Relaxed point defects in CuLi3Nb4La8O24 (P-1)

Each is one defect in a periodic cell, named by the atoms that it adds and removes. Nearby atoms may have rearranged, and its site needn't be the most stable one. Unless it was free, the lattice is the bulk crystal's, which may come from another functional.

O in place of one Li atom (Cu2La16Li5Nb8O49, charge -2, atomic moments summing to 0.9 μB), loosely relaxed in r2SCAN:
80
Lattice="-7.8254 8.0908 0.0028 -0.3321 -8.0443 -7.9454 -8.0769 -0.0352 7.9445" pbc="T T T"
O -3.924 -4.559 -5.975
La -5.925 -1.865 -5.893
La -1.92 -5.81 -5.805
O -7.906 -0.57 -5.845
O -3.804 -2.117 -4.405
O -7.59 1.84 -4.405
O -6.224 -3.63 -4.333
O -10.047 0.394 -4.295
Nb -4.248 -4.085 -4.005
Nb -8.112 -0.018 -3.943
Li -4.108 -0.029 -3.932
O -4.747 -6.083 -3.63
O -2.353 -4.641 -3.553
O -8.603 -1.923 -3.494
O -6.192 -0.428 -3.542
La -6.456 -6.119 -2.043
O -4.609 -3.728 -1.982
La -2.449 -2.567 -1.98
La -10.413 -2.315 -1.985
La -6.436 -2.24 -1.998
O -8.349 0.572 -2.018
La -10.414 1.75 -1.999
La -6.219 1.834 -2.011
O -7.788 -4.214 -1.921
O -11.77 -0.328 -1.936
O -3.479 -0.341 -1.927
O -7.369 3.879 -1.861
O -10.215 -4.426 -0.505
O -14.208 -0.443 -0.455
O -8.653 -2.07 -0.38
O -5.941 -0.491 -0.428
O -4.43 1.87 -0.406
O -9.871 3.506 -0.429
O -12.606 1.913 -0.346
O -8.509 5.948 -0.215
Cu -7.976 0.004 -0.057
Li -12.241 -4.052 0.018
Nb -8.311 -4.012 0.027
Nb -4.015 -0.071 -0.031
Nb -12.304 -0.031 -0.016
Li -12.092 3.969 0.04
Nb -7.937 4.089 0.021
O -3.693 -2.021 0.336
O -11.904 -1.966 0.35
O -10.38 0.409 0.415
O -7.564 2.145 0.413
O -6.009 4.492 0.423
O -7.971 -5.924 0.489
O -6.36 -3.64 0.452
O -2.136 0.422 0.477
O -8.912 -3.691 1.857
La -10.097 -1.669 1.939
O -4.559 0.144 1.914
O -12.769 0.2 1.922
La -9.683 2.157 1.931
La -5.968 -1.824 2
O -7.885 -0.401 1.987
La -13.941 2.294 2.001
La -5.698 2.266 1.97
O -11.71 3.432 1.998
O -8.471 4.285 1.962
La -9.716 6.325 1.954
O -7.559 1.899 3.498
O -13.804 4.425 3.532
O -10.001 0.353 3.586
O -11.461 5.897 3.602
Li -4.052 -0.044 3.937
Nb -11.923 3.98 3.891
Li -7.95 4.033 3.941
O -8.559 -2.131 3.971
Nb -8.067 0.057 3.973
O -6.194 -0.549 4.252
O -10.014 3.536 4.284
O -12.477 2.059 4.36
O -8.524 -1.465 5.284
O -8.245 0.91 5.848
La -10.366 1.824 5.941
O -12.16 4.394 5.873
La -14.06 5.785 5.903
Cu -8.113 0.011 7.777

O in place of one La atom (Cu2La15Li6Nb8O49, charge -3), loosely relaxed in r2SCAN:
80
Lattice="-7.8254 8.0908 0.0028 -0.3321 -8.0443 -7.9454 -8.0769 -0.0352 7.9445" pbc="T T T"
La -6.134 -1.756 -5.957
La -1.899 -5.889 -5.948
O -3.934 -4.583 -5.885
O -7.844 -0.084 -5.866
O -6.11 -3.537 -4.353
O -3.708 -2.1 -4.347
O -7.671 2.027 -4.281
O -10.105 0.623 -4.195
Nb -4.223 -4.031 -3.995
Li -12.065 -0.029 -4.031
Li -4.104 -0.016 -3.982
Li -8.237 -4.059 -3.863
Nb -8.274 -0.026 -3.933
Li -7.99 4.02 -3.941
O -2.287 -4.405 -3.564
O -6.258 -0.339 -3.579
O -4.74 -5.897 -3.493
O -8.517 -1.878 -3.426
O -4.412 -3.524 -2.036
La -10.435 -2.33 -1.985
La -2.325 -2.241 -2.022
La -6.35 -2.135 -1.98
O -8.411 0.614 -2.026
La -6.226 1.756 -1.968
La -10.395 1.907 -1.979
La -6.54 -6.391 -1.884
O -7.681 -4.28 -1.94
O -11.582 -0.253 -1.912
O -3.563 -0.247 -1.936
O -7.471 3.825 -1.908
O -8.146 6.037 -0.812
O -10.155 -4.433 -0.458
O -14.034 -0.454 -0.477
O -5.988 -0.329 -0.474
O -8.641 -2.085 -0.412
O -12.501 1.904 -0.384
O -4.454 1.945 -0.36
O -9.87 3.679 -0.266
Nb -8.216 -4.004 -0.017
Nb -12.162 -0.041 0.001
Cu -8.139 0.004 0.025
Li -3.958 4.033 -0.014
Nb -7.966 4.131 -0.005
Li -4.231 -3.947 0.053
Nb -4.026 -0.058 0.076
O -11.742 -1.966 0.303
O -3.874 -1.94 0.298
O -2.16 0.608 0.291
O -7.547 2.162 0.273
O -7.818 -5.899 0.37
O -6.324 -3.503 0.389
O -5.972 4.503 0.402
O -10.251 0.448 0.484
Cu -8.437 7.433 0.455
O -8.283 5.407 1.573
O -8.774 -3.79 1.909
O -12.719 0.156 1.927
O -4.611 0.268 1.946
La -5.833 2.33 1.888
La -5.844 -1.857 2.044
La -10.024 -1.765 1.99
O -7.835 -0.576 2.022
La -9.843 2.236 1.996
O -11.881 3.475 2.039
La -14.015 2.155 2.109
O -8.107 3.991 2.138
O -7.66 1.887 3.409
O -10.067 0.39 3.495
O -13.989 4.395 3.617
O -11.764 5.961 3.749
Nb -12.006 4.058 3.925
Nb -8.143 0.023 3.964
O -8.635 -1.905 4.283
O -10.092 3.614 4.287
O -6.234 -0.378 4.409
O -12.513 2.082 4.352
O -8.424 0.653 5.79
O -12.208 4.371 5.931
La -14.163 5.815 5.868
La -10.477 1.856 5.972

O in place of one La atom (Cu2La15Li6Nb8O49, charge -5), loosely relaxed in r2SCAN:
80
Lattice="-7.8254 8.0908 0.0028 -0.3321 -8.0443 -7.9454 -8.0769 -0.0352 7.9445" pbc="T T T"
La -6.258 -1.869 -6.051
La -1.964 -5.869 -5.954
O -4.047 -4.692 -5.904
O -7.989 -0.218 -5.886
O -6.136 -3.589 -4.357
O -3.668 -2.17 -4.448
O -7.609 2.033 -4.405
O -10.126 0.498 -4.327
Nb -4.243 -4.022 -4.021
Li -0.17 -4.039 -3.987
Nb -8.172 0.103 -3.905
O -2.31 -4.493 -3.627
O -6.269 -0.388 -3.58
O -4.706 -5.948 -3.476
O -8.662 -1.753 -3.437
O -4.459 -3.504 -2.085
La -6.521 -2.257 -2.067
O -8.436 0.786 -2.11
La -6.243 1.975 -2.088
La -2.178 -2.383 -2.011
O -3.456 -0.336 -1.958
La -6.503 -6.463 -1.944
O -7.691 -4.373 -1.881
La -10.537 -2.285 -1.945
O -11.758 -0.228 -1.927
La -10.47 1.894 -1.936
O -7.628 3.82 -1.895
O -5.949 -0.543 -0.537
O -4.314 1.867 -0.543
O -9.962 3.748 -0.48
O -8.305 5.935 -0.462
O -10.185 -4.586 -0.394
O -8.694 -2.19 -0.441
O -14.118 -0.516 -0.417
O -12.574 1.889 -0.284
Nb -4.146 -0.062 -0.111
Cu -0.129 -0.141 -0.061
Nb -8.268 -4.07 -0.024
O -7.104 2.059 -0.001
Li -4.024 3.967 -0.016
Nb -12.196 -0.078 0.07
Li -11.898 4.134 0.086
O -11.809 -2.03 0.334
Nb -8.103 3.894 0.251
O -7.847 -5.976 0.425
O -6.375 -3.575 0.439
O -3.694 -1.962 0.375
O -10.314 0.257 0.362
O -6.031 4.401 0.386
O -2.2 0.413 0.486
Cu -8.653 1.006 0.818
O -8.514 2.764 1.774
O -8.806 -3.766 1.918
La -9.972 -1.707 1.919
O -12.794 0.127 1.947
O -4.653 0.177 1.868
O -8.102 5.098 1.93
O -7.782 -0.498 2.048
La -5.918 2.187 1.995
La -13.874 2.256 1.967
O -11.962 3.772 2.006
La -9.816 6.511 1.989
La -5.851 -1.922 2.084
Li -8.345 3.672 3.456
O -11.522 5.972 3.637
O -10.003 0.24 3.652
O -13.936 4.372 3.715
Li -12.097 -0.101 3.883
O -7.33 1.794 3.862
Nb -11.911 3.97 3.896
Nb -8.125 0.002 3.96
Li -11.941 8.012 4.075
O -8.519 -1.998 4.321
O -12.359 2.066 4.271
O -6.164 -0.581 4.393
O -10.048 3.725 4.473
O -8.375 0.442 5.932
La -10.349 1.774 5.895
O -12.273 4.429 5.898
La -14.318 5.715 5.962

O in place of one Cu atom (CuLa16Li6Nb8O49, charge -1), loosely relaxed in r2SCAN:
80
Lattice="-7.8254 8.0908 0.0028 -0.3321 -8.0443 -7.9454 -8.0769 -0.0352 7.9445" pbc="T T T"
La -1.937 -5.859 -5.977
O -3.992 -4.528 -5.894
La -5.88 -1.854 -5.883
O -7.862 -0.604 -5.809
O -10.053 0.41 -4.393
O -7.676 1.928 -4.401
O -6.165 -3.676 -4.302
O -3.798 -2.122 -4.316
Nb -4.232 -4.076 -3.978
Li -8.313 -3.961 -3.975
Nb -8.14 -0.015 -3.963
Li -8.037 4.018 -3.967
O -4.659 -5.983 -3.552
O -2.289 -4.428 -3.617
O -6.207 -0.36 -3.538
O -8.58 -1.896 -3.436
La -6.538 -6.244 -1.995
O -4.462 -3.604 -2.02
La -2.383 -2.268 -1.963
La -6.414 -2.207 -1.989
O -8.399 0.597 -2.048
La -6.22 1.769 -2.004
La -10.328 1.895 -2.014
O -7.813 -4.235 -1.915
La -10.431 -2.275 -1.934
O -11.628 -0.191 -1.867
O -3.56 -0.206 -1.94
O -7.552 3.754 -1.932
O -14.888 -0.171 -0.786
O -6.004 -0.399 -0.467
O -10.224 -4.413 -0.399
O -4.469 1.966 -0.379
O -8.478 5.883 -0.38
O -8.676 -2.056 -0.33
O -12.671 1.865 -0.283
O -9.967 3.521 -0.339
O -13.812 -1.014 -0.226
Li -12.313 -4.004 0.012
Nb -8.267 -3.99 0.024
Li -4.22 -4.013 0.031
Cu -8.05 -0.001 0.006
Nb -4.081 0.033 -0.007
Nb -8.002 4.025 0.011
Nb -12.024 0.03 0.081
O -3.724 -1.919 0.321
O -6.334 -3.545 0.363
O -7.675 2.087 0.413
O -7.941 -5.86 0.474
O -11.701 -1.93 0.451
O -10.209 0.443 0.506
O -2.22 0.469 0.457
O -6.093 4.37 0.471
O -4.639 0.235 1.91
La -5.846 2.287 1.932
O -8.525 4.343 1.941
La -9.7 6.406 1.872
O -8.753 -3.745 1.972
La -5.9 -1.834 2.015
O -12.712 0.244 1.96
La -13.942 2.271 1.98
La -9.822 2.292 2.042
O -11.857 3.561 2.047
La -10.007 -1.78 2.075
O -7.879 -0.575 2.054
O -7.665 1.949 3.426
O -10.068 0.407 3.531
O -11.549 5.975 3.523
O -13.983 4.483 3.638
Li -12.155 0.017 3.982
Li -4.041 -0.007 3.955
Nb -8.137 0.064 3.959
Nb -12.044 4.098 3.984
O -6.225 -0.402 4.305
O -10.118 3.641 4.34
O -12.509 2.149 4.375
O -8.652 -1.858 4.45
O -8.403 0.782 5.751
O -12.26 4.574 5.906
La -14.374 5.853 5.87
La -10.386 1.879 5.976

O in place of one Cu atom (CuLa16Li6Nb8O49, charge -3), loosely relaxed in r2SCAN:
80
Lattice="-7.8254 8.0908 0.0028 -0.3321 -8.0443 -7.9454 -8.0769 -0.0352 7.9445" pbc="T T T"
La -6.269 -1.781 -6.316
La -1.876 -5.891 -5.985
O -3.865 -4.501 -5.888
O -8.074 -0.422 -5.817
O -6.049 -3.409 -4.4
O -7.642 1.973 -4.435
O -3.578 -2.018 -4.304
O -10.106 0.545 -4.292
Li -4.371 -7.971 -3.98
Li -0.185 -4.037 -3.99
Nb -4.156 -3.916 -4.011
Li -4.204 0.005 -4.035
Li -8.272 -3.961 -3.948
Nb -8.168 0.047 -3.901
O -2.236 -4.403 -3.675
O -4.752 -5.787 -3.481
O -6.241 -0.264 -3.514
O -8.557 -1.854 -3.442
La -2.172 -1.944 -2.172
La -10.446 1.944 -2.066
O -4.282 -3.389 -2.046
La -6.305 -2.14 -2.023
O -8.432 0.68 -2.028
O -7.599 3.849 -1.952
La -6.532 -6.416 -1.855
O -7.628 -4.255 -1.943
La -10.412 -2.269 -1.948
O -11.558 -0.219 -1.904
O -3.633 -0.184 -1.882
La -6.22 1.86 -1.938
O -6.068 -0.261 -0.552
O -13.969 -0.414 -0.534
O -10.123 -4.484 -0.436
O -8.627 -2.096 -0.391
O -4.376 2.019 -0.388
O -12.506 1.908 -0.345
O -9.728 2.866 -0.151
O -9.85 5.19 -0.151
O -7.615 6.038 -0.248
Nb -8.182 -4.002 -0.034
Nb -12.113 -0.011 0.04
Cu -8.089 0.161 0.023
Li -3.928 4.046 0.01
Nb -8.101 4.092 -0.043
Li -11.7 4.349 0.031
Nb -4.192 0.09 0.096
O -11.79 -1.98 0.316
O -7.794 -5.919 0.354
O -6.309 -3.545 0.437
O -7.397 2.152 0.35
O -5.915 4.32 0.362
O -2.266 0.372 0.477
O -4.11 -1.799 0.622
O -10.248 0.252 0.633
La -9.76 6.35 1.844
O -8.696 -3.786 1.907
La -10.012 -1.806 1.946
O -12.824 0.2 1.91
O -7.887 -0.478 2.032
O -4.759 0.4 1.974
La -9.713 2.173 2.032
La -13.884 2.328 1.962
La -5.839 2.512 1.984
O -11.699 3.546 2.043
O -8.306 4.318 1.964
La -5.933 -1.836 2.102
O -10.022 0.313 3.646
O -7.634 1.949 3.566
O -13.891 4.39 3.608
O -11.539 5.971 3.57
Nb -8.065 0.051 3.961
Nb -11.941 4.04 3.954
O -8.401 -1.945 4.292
O -6.146 -0.349 4.407
O -12.431 2.122 4.357
O -10.026 3.64 4.362
O -8.431 0.486 5.855
O -12.181 4.499 5.891
La -14.195 5.833 5.941
La -10.388 1.815 5.976

O in place of one Nb atom (Cu2La16Li6Nb7O49, charge -5), loosely relaxed in r2SCAN:
80
Lattice="-7.8254 8.0908 0.0028 -0.3321 -8.0443 -7.9454 -8.0769 -0.0352 7.9445" pbc="T T T"
O -8.256 -0.171 -6.269
O -3.794 -4.603 -5.964
La -1.616 -6.114 -5.706
La -6.732 -1.56 -5.412
O -5.985 -3.686 -4.453
O -10.433 0.496 -4.444
O -7.428 2.153 -4.407
O -3.523 -2.154 -4.285
Nb -4.085 -4.057 -4.119
O -8.846 -1.353 -3.936
Li -4.154 -0.23 -3.938
O -4.734 -5.928 -3.629
O -2.178 -4.517 -3.615
O -6.012 -0.596 -3.434
O -8.169 -2.497 -3.306
La -6.575 1.438 -2.344
O -4.309 -3.685 -2.073
La -10.235 -1.961 -2.087
La -2.31 -2.358 -1.981
O -3.536 -0.278 -1.977
La -10.422 1.824 -2.007
La -6.359 -6.37 -1.943
O -7.565 -4.407 -1.889
La -6.23 -2.309 -1.874
O -11.725 -0.178 -1.86
O -7.402 3.798 -1.899
O -8.643 0.556 -1.73
O -14.11 -0.417 -0.571
O -4.656 1.925 -0.56
O -8.288 6.014 -0.566
O -10.134 -4.489 -0.531
O -8.59 -2.157 -0.396
O -6.093 -0.48 -0.424
O -9.863 3.643 -0.356
O -12.534 1.887 -0.255
Nb -4.189 0.075 -0.101
Nb -8.294 -4.093 -0.039
Li -12.229 -3.843 0.012
Li -11.935 4.065 0.034
Nb -7.885 4.144 0.017
Nb -12.275 -0.122 0.139
Cu -8.043 0.176 0.132
O -11.62 -1.96 0.267
O -3.793 -1.91 0.253
O -7.75 -5.939 0.381
O -6.262 -3.586 0.42
O -2.372 0.614 0.377
O -6.007 4.576 0.461
O -7.659 2.246 0.586
O -10.439 0.436 0.723
O -4.725 0.223 1.844
O -8.668 -3.733 1.895
La -5.908 -1.868 1.947
La -5.722 2.387 1.916
O -8.441 4.61 1.909
La -9.96 -1.775 1.96
O -7.897 -0.51 2.042
O -13.005 0.06 1.96
La -9.737 2.348 1.985
La -13.85 2.351 1.99
O -11.748 3.638 2.033
La -9.889 6.639 1.977
O -7.584 1.951 3.473
O -11.621 6.025 3.536
O -10.022 0.497 3.602
O -13.901 4.554 3.657
Li -4.097 0.107 3.878
Nb -8.116 0.065 3.978
Li -15.954 3.998 3.977
Nb -11.959 4.11 3.997
Li -7.906 3.776 4.107
O -12.494 2.203 4.328
O -10.044 3.601 4.273
O -8.559 -1.866 4.391
O -6.196 -0.368 4.375
O -8.376 0.653 5.873
La -10.478 1.847 5.9
O -12.08 4.634 5.895
La -14.188 5.827 5.895
Cu -8.145 -0.027 7.692

O in place of one Nb atom (Cu2La16Li6Nb7O49, charge -7), loosely relaxed in r2SCAN:
80
Lattice="-7.8254 8.0908 0.0028 -0.3321 -8.0443 -7.9454 -8.0769 -0.0352 7.9445" pbc="T T T"
Li -4.054 -4.186 -7.84
La -5.521 -1.609 -6.627
La -1.796 -5.734 -5.854
O -3.986 -4.781 -5.856
O -7.673 -0.78 -5.702
O -9.911 0.366 -4.666
O -6.048 -3.475 -4.482
O -7.568 1.921 -4.454
O -3.58 -2.146 -4.179
Nb -4.235 -4.031 -4.032
Nb -8.097 -0.058 -3.956
Li -4.166 -0.142 -3.887
O -2.281 -4.525 -3.633
O -4.857 -5.864 -3.534
O -8.651 -1.854 -3.371
O -6.183 -0.279 -3.357
O -11.428 0.006 -2.4
La -6.454 -2.272 -2.057
O -8.384 0.737 -2.117
O -4.425 -3.568 -2.039
La -2.35 -2.355 -1.982
La -6.272 1.836 -2.047
O -7.681 -4.324 -1.904
O -3.492 -0.248 -1.898
O -7.608 3.818 -1.944
La -10.56 1.845 -1.766
La -6.354 -6.485 -1.637
La -10.815 -1.908 -1.537
O -12.929 -1.551 -0.953
O -8.582 -2.065 -0.425
O -5.952 -0.47 -0.449
O -4.452 1.919 -0.393
O -10.072 -4.683 -0.319
O -9.95 3.654 -0.279
O -8.424 5.925 -0.347
O -14.789 -0.17 -0.237
Cu -8.146 0.006 -0.166
O -12.519 2.135 -0.243
Nb -8.251 -3.963 -0.003
Li -4.377 -4.047 0.002
Nb -4.098 0.003 0.023
Cu -0.39 0.186 -0.015
Nb -7.996 4.01 0.035
O -6.278 -3.377 0.268
O -7.589 2.093 0.336
O -3.646 -1.915 0.4
O -10.051 0.416 0.413
O -6.057 4.334 0.362
O -2.176 0.473 0.471
O -7.735 -5.775 0.568
O -11.41 -2.534 0.745
O -4.667 0.233 1.929
La -13.679 1.919 1.944
La -9.984 2.166 1.877
O -8.489 4.264 1.942
O -8.64 -3.596 1.955
La -5.935 -1.904 1.995
La -10.04 -1.484 2.02
La -5.864 2.328 1.993
O -11.924 3.59 2.046
La -9.638 6.347 1.972
O -7.729 -0.47 2.147
O -12.406 0.101 2.15
O -7.685 2.017 3.407
O -11.566 5.963 3.523
O -10.017 0.526 3.617
O -13.959 4.595 3.784
Li -4.13 0.109 3.922
Li -15.976 4.054 3.947
Nb -8.083 0.175 4.021
Li -8.128 3.957 4.018
Nb -12.004 4.109 3.992
O -10.099 3.522 4.139
O -12.569 2.109 4.305
O -8.635 -1.736 4.503
O -6.201 -0.286 4.48
O -8.413 0.852 5.832
La -10.483 1.92 5.866
O -12.03 4.167 5.926
La -14.353 5.93 5.986

Li in place of one O atom (Cu2La16Li7Nb8O47, charge +1), loosely relaxed in r2SCAN:
80
Lattice="-7.8254 8.0908 0.0028 -0.3321 -8.0443 -7.9454 -8.0769 -0.0352 7.9445" pbc="T T T"
La -2.036 -5.822 -6
La -5.822 -1.813 -5.958
O -7.82 -0.537 -5.968
O -4.036 -4.487 -5.918
O -7.707 1.954 -4.551
O -10.054 0.384 -4.538
O -6.159 -3.601 -4.342
O -3.806 -2.086 -4.332
Nb -8.131 0.037 -4.068
Li -8.128 -4.044 -3.998
Nb -4.236 -4.034 -3.979
Li -4.089 0.017 -3.956
Li -8.014 3.996 -3.983
O -2.279 -4.342 -3.699
O -6.211 -0.375 -3.674
O -4.63 -5.969 -3.571
O -8.632 -1.811 -3.455
O -8.329 0.756 -2.203
La -6.429 -2.201 -2.058
La -6.448 -6.32 -1.955
O -7.757 -4.32 -1.987
O -4.432 -3.589 -2.041
La -10.482 -2.596 -2.015
La -10.297 2.067 -1.984
La -2.335 -2.262 -1.941
O -3.576 -0.242 -1.933
La -6.258 1.793 -1.933
O -7.622 3.76 -1.867
O -11.017 -0.273 -1.753
Li -9.054 -0.507 -1.186
O -8.61 -2.169 -0.51
O -13.834 -0.429 -0.535
O -6 -0.42 -0.495
O -10.17 -4.549 -0.414
O -12.308 1.872 -0.431
O -8.345 5.984 -0.374
O -4.466 1.941 -0.321
O -9.967 3.708 -0.277
Nb -8.207 -4.056 -0.036
Li -4.236 -3.991 0.018
Nb -11.984 -0.059 -0.045
Nb -4.142 -0.006 -0.013
Cu -0.168 0.021 0.044
Li -3.988 3.997 0.023
Nb -8.019 4.054 0.096
O -7.791 -5.996 0.286
O -6.301 -3.611 0.324
O -11.693 -1.977 0.393
O -3.744 -1.934 0.378
O -2.185 0.43 0.393
O -7.649 2.117 0.432
O -6.086 4.478 0.452
Cu -8.895 0.502 0.733
O -8.701 -3.822 1.879
O -12.458 0.25 1.887
O -4.621 0.2 1.929
La -13.924 2.131 1.945
La -5.9 -1.899 1.978
La -5.82 2.262 1.979
O -8.529 4.327 2.02
La -9.812 6.36 2.002
La -10.009 -1.886 2.132
O -7.861 -0.582 2.092
O -12.003 3.62 2.073
La -10.009 2.411 2.201
O -7.591 1.929 3.581
O -11.591 5.905 3.627
O -10.004 0.485 3.693
O -14.101 4.516 3.71
Li -4.02 0.016 3.866
Nb -8.082 0.042 3.983
Nb -12.248 4.026 4.046
O -12.625 2.096 4.315
O -8.631 -1.882 4.437
O -6.159 -0.41 4.393
O -10.251 3.546 4.382
O -8.256 0.486 5.945
La -10.302 1.725 5.966
O -12.403 4.48 5.963
La -14.411 5.88 5.965

Li in place of one O atom (Cu2La16Li7Nb8O47, charge +3), loosely relaxed in r2SCAN:
80
Lattice="-7.8254 8.0908 0.0028 -0.3321 -8.0443 -7.9454 -8.0769 -0.0352 7.9445" pbc="T T T"
La -2.097 -5.872 -5.977
O -3.979 -4.393 -5.9
La -5.943 -1.83 -5.884
O -7.922 -0.526 -5.93
O -7.742 1.941 -4.506
O -10.125 0.391 -4.399
O -6.181 -3.626 -4.327
O -3.869 -2.05 -4.295
Li -8.23 -3.933 -3.969
Nb -8.175 0.039 -4.012
Li -4.108 0.038 -3.986
Li -8.045 3.943 -3.985
Nb -4.251 -3.994 -3.935
O -2.291 -4.291 -3.703
O -4.632 -5.957 -3.594
O -6.252 -0.381 -3.648
O -8.637 -1.849 -3.467
La -6.534 -6.297 -2.069
O -8.325 0.749 -2.145
O -7.766 -4.296 -2.003
O -4.438 -3.579 -2.016
La -10.456 -2.467 -1.979
La -6.435 -2.177 -2.012
La -6.218 1.8 -1.997
La -10.322 2.069 -2.036
La -2.372 -2.193 -1.923
O -3.677 -0.208 -1.92
O -7.585 3.761 -1.905
O -10.684 -0.161 -1.183
Li -8.844 -0.408 -0.872
O -13.948 -0.412 -0.742
O -8.612 -2.187 -0.462
O -12.365 1.873 -0.497
O -10.197 -4.508 -0.443
O -6.099 -0.374 -0.41
O -8.327 6.012 -0.403
O -4.476 1.976 -0.313
O -9.953 3.696 -0.319
Nb -8.24 -4.108 -0.069
Nb -12.262 -0.039 -0.021
Nb -4.149 0.034 0.022
Cu -0.162 0.031 0.023
Li -12.032 4.054 0.011
Nb -8.008 4.121 0.023
Li -4.026 4.066 -0.012
O -7.81 -6.053 0.2
O -6.325 -3.686 0.385
O -3.788 -1.906 0.391
O -2.212 0.412 0.394
O -7.701 2.157 0.407
O -6.078 4.474 0.44
O -11.848 -1.929 0.474
Cu -7.641 0.383 0.874
O -12.6 0.314 1.845
O -8.713 -3.972 1.875
O -4.669 0.273 1.928
La -5.842 -1.955 2
La -14.009 2.304 1.958
La -5.771 2.414 1.979
O -8.488 4.354 1.98
La -9.819 6.332 2.03
La -10.105 -2.13 2.149
O -8.008 -0.935 2.078
La -9.822 2.378 2.136
O -11.866 3.595 2.053
O -10.048 0.426 3.507
O -7.63 1.858 3.491
O -14.024 4.396 3.645
O -11.594 5.945 3.647
Li -4.078 0.086 3.743
Nb -8.167 -0.035 3.943
Nb -12.105 3.995 4
O -6.232 -0.459 4.276
O -10.14 3.572 4.313
O -8.679 -1.945 4.438
O -12.513 2.083 4.351
O -8.381 0.456 5.846
La -14.38 5.796 5.816
La -10.371 1.772 5.941
O -12.318 4.489 5.92

Li in place of one O atom (Cu2La16Li7Nb8O47, charge -1), loosely relaxed in r2SCAN:
80
Lattice="-7.8254 8.0908 0.0028 -0.3321 -8.0443 -7.9454 -8.0769 -0.0352 7.9445" pbc="T T T"
La -5.765 -1.789 -6.065
La -2.013 -5.814 -5.999
O -4.028 -4.505 -5.925
O -7.826 -0.572 -5.94
O -10.048 0.385 -4.559
O -7.68 1.954 -4.577
O -6.156 -3.585 -4.354
O -3.814 -2.081 -4.351
Nb -8.109 0.056 -4.068
Li -8.121 -4.063 -3.974
Nb -4.246 -4.038 -3.989
Li -7.998 4.008 -3.991
O -2.277 -4.341 -3.723
O -4.643 -5.968 -3.573
O -6.212 -0.344 -3.621
O -8.637 -1.751 -3.354
O -8.357 0.835 -2.218
La -6.414 -2.212 -2.072
O -7.687 -4.364 -1.987
O -4.401 -3.573 -2.046
La -2.315 -2.275 -1.952
La -6.412 -6.463 -1.899
La -10.566 -2.562 -1.95
O -3.555 -0.258 -1.928
La -6.267 1.812 -1.941
La -10.371 2.077 -1.947
O -7.651 3.766 -1.879
O -11.053 -0.259 -1.775
Li -9.011 -0.538 -1.322
O -8.592 -2.181 -0.534
O -13.82 -0.481 -0.515
O -6.002 -0.408 -0.531
O -10.16 -4.553 -0.425
O -12.448 1.957 -0.401
O -8.37 6.014 -0.351
O -4.472 1.935 -0.333
O -9.996 3.701 -0.245
Nb -8.196 -4.069 -0.073
Li -4.222 -4.01 0.025
Nb -4.149 -0.012 -0.013
Li -4.027 4.001 0.029
Nb -11.839 0 0.059
Cu -0.159 0.019 0.055
Nb -8.027 4.052 0.088
O -7.815 -6.022 0.286
O -6.303 -3.602 0.356
O -11.738 -2.049 0.429
O -3.757 -1.929 0.393
O -2.2 0.439 0.4
O -7.685 2.103 0.45
O -6.063 4.429 0.472
Cu -9.04 0.423 0.686
O -8.677 -3.85 1.869
O -4.645 0.209 1.923
O -12.458 0.317 1.937
La -13.889 2.2 1.884
La -5.916 -1.886 2.015
La -5.851 2.274 1.965
O -8.495 4.383 2.049
La -9.805 6.361 2.005
La -10.035 -1.954 2.099
O -7.881 -0.579 2.058
O -11.947 3.65 2.068
La -9.92 2.444 2.174
O -7.614 1.913 3.547
O -11.596 5.934 3.646
O -10.02 0.516 3.699
O -14.084 4.495 3.688
Li -3.978 0.002 3.868
Li -12.16 0.013 3.968
Nb -8.115 0.018 3.958
Nb -12.206 4.02 4.039
O -8.65 -1.9 4.408
O -6.18 -0.448 4.372
O -12.582 2.095 4.354
O -10.208 3.572 4.397
O -8.286 0.457 5.929
La -10.301 1.723 5.95
O -12.424 4.453 5.984
La -14.385 5.89 6.025

Li in place of one La atom (Cu2La15Li7Nb8O48, charge -2), loosely relaxed in r2SCAN:
80
Lattice="-7.8254 8.0908 0.0028 -0.3321 -8.0443 -7.9454 -8.0769 -0.0352 7.9445" pbc="T T T"
La -1.952 -5.817 -5.924
O -3.97 -4.522 -5.894
La -5.882 -1.779 -5.943
O -7.834 -0.413 -5.91
O -6.158 -3.596 -4.393
O -3.775 -2.082 -4.409
O -7.634 1.953 -4.394
O -10.042 0.608 -4.23
Li -8.311 -3.882 -4.059
Li -11.975 -0.047 -4.071
Nb -4.248 -4.026 -3.961
Nb -8.203 -0.061 -4.049
Li -4.084 0.023 -3.966
Li -8.001 4.026 -3.93
O -2.303 -4.387 -3.596
O -6.212 -0.374 -3.617
O -4.717 -5.899 -3.527
O -8.52 -1.897 -3.429
O -4.466 -3.454 -2.055
O -8.312 0.56 -2.051
La -10.393 -2.3 -1.966
La -2.311 -2.272 -1.984
La -6.429 -2.111 -1.99
La -6.223 1.749 -1.986
La -10.264 1.866 -2.017
La -6.509 -6.363 -1.936
O -7.682 -4.28 -1.905
O -11.544 -0.235 -1.924
O -3.548 -0.246 -1.906
O -7.465 3.757 -1.913
O -8.191 5.993 -0.578
O -14.013 -0.412 -0.507
O -9.93 3.714 -0.473
O -10.157 -4.407 -0.437
O -8.609 -2.092 -0.378
O -5.921 -0.423 -0.384
O -12.495 1.959 -0.395
O -4.486 1.952 -0.349
Nb -8.208 -4.029 0.001
Nb -12.145 0.024 -0.026
Cu -8.189 0.002 0.002
Li -12.019 4.029 -0.014
Li -3.933 4.048 -0.001
Nb -3.991 -0.033 0.073
Nb -8.03 4.118 0.069
Cu -8.305 7.775 0.223
O -2.145 0.713 0.27
O -7.844 -5.929 0.392
O -11.79 -1.921 0.375
O -3.629 -1.908 0.434
O -7.657 2.172 0.412
O -6.301 -3.566 0.452
O -10.227 0.446 0.464
O -6.057 4.492 0.462
O -8.76 -3.782 1.937
O -12.675 0.269 1.909
La -5.797 2.307 1.907
O -8.623 4.364 1.903
Li -10.383 5.441 1.929
La -10.026 -1.781 2.003
La -5.82 -1.829 2.035
O -7.84 -0.581 2.048
O -4.541 0.296 1.964
La -9.778 2.201 2.035
La -13.935 2.277 2.029
O -11.746 3.571 2.041
O -7.64 1.889 3.459
O -10.033 0.37 3.567
O -13.927 4.441 3.621
O -11.538 5.926 3.554
Nb -8.099 -0.006 3.969
Nb -11.986 4.059 3.987
O -8.594 -1.931 4.378
O -6.191 -0.443 4.366
O -12.472 2.109 4.358
O -10.066 3.62 4.365
O -8.342 0.577 5.85
O -12.22 4.51 5.925
La -14.259 5.811 5.932
La -10.378 1.831 5.975
